Relaxed structures from a DFT study of a free-standing (111) film of 3 cation layers cut from non-polar orthorhombic (Pbcn) Hf0.5Zr0.5O2; indexed on a 4.9 × 5.7 × 5.2 Å cell, Hf and Zr in alternate planes, bare

They can include metastable forms, forms that only their symmetry keeps from distorting, and reference structures, such as a clean host or a free molecule. Many lattices were held, and may come from another functional. Learned potentials proposed many of the starting structures, and made any amorphous part.

A film (6 Hf, 24 O and 6 Zr atoms), relaxed in r2SCAN+rVV10:
36
Lattice="7.185 0 0 -3.4089 6.7305 0 0 0 22.3" pbc="T T F"
O 6.083 1.653 6.993
O 1.748 1.388 7.251
O 0.579 6.071 7.276
O 3.909 5.599 7.713
Hf -1.271 6.297 7.942
Hf 0.361 2.614 7.989
Zr 5.616 0.085 8.091
O -1.168 4.119 8.144
Zr 4.074 3.531 8.361
O 2.017 3.738 8.76
O 4.2 1.606 9.004
O -0.092 1.363 9.425
O -1.089 6.415 9.93
O 1.8 6.189 10.159
O 4.121 4.117 10.304
Hf 2.064 4.313 10.817
Hf 3.821 0.883 10.857
O 0.111 3.726 10.967
O 2.263 2.168 11.275
Zr 0.314 1.536 11.425
Zr -1.494 4.928 11.403
O 5.364 1.781 11.9
O -2.906 6.398 12.107
O -0.042 6.221 12.342
O 2.407 4.532 12.823
O -1.92 4.259 13.281
O 0.288 2.163 13.466
Hf 5.441 2.292 13.817
Hf 3.848 5.789 14.125
O 3.508 1.799 14.182
Zr 1.952 3.287 14.312
Zr 0.121 6.321 14.355
O 5.617 0.292 14.484
O 0.52 4.504 15.034
O -1.738 6.583 14.96
O 3.334 4.314 15.307

A film (6 Hf, 24 O and 6 Zr atoms), relaxed in r2SCAN+rVV10:
36
Lattice="7.185 0 0 -3.4089 6.7305 0 0 0 21.8" pbc="T T F"
O 1.219 1.848 7.016
O 5.445 2.432 7.179
O 0.048 6.624 7.23
O 3.583 5.842 7.442
Hf 1.542 0.123 7.908
Zr 5.186 0.465 7.928
Hf 0.053 3.027 8.158
Zr 3.926 3.73 8.169
O -1.404 4.64 8.53
O 1.869 3.92 8.573
O -0.136 1.248 9.091
O 4.024 1.915 9.163
O 1.55 6.346 9.778
O 2.03 0.169 9.944
O 3.807 4.42 10.136
O 0.031 3.502 10.347
Hf 1.818 4.539 10.631
Zr -1.523 4.92 10.782
Hf 3.77 0.973 10.96
Zr 0.429 1.374 11.12
O 2.231 2.418 11.375
O 5.606 1.546 11.597
O 0.251 5.736 11.796
O -2.69 6.32 12.004
O -1.772 4.02 12.608
O 2.421 4.657 12.655
O 3.654 1.266 13.183
O 0.348 2.062 13.182
Hf 5.49 2.163 13.551
Zr 2.199 2.874 13.611
Hf 4.249 5.412 13.798
Zr 0.694 5.792 13.87
O 5.877 0.1 14.275
O -1.231 6.034 14.531
O 4.036 3.455 14.571
O 1.094 4.096 14.784
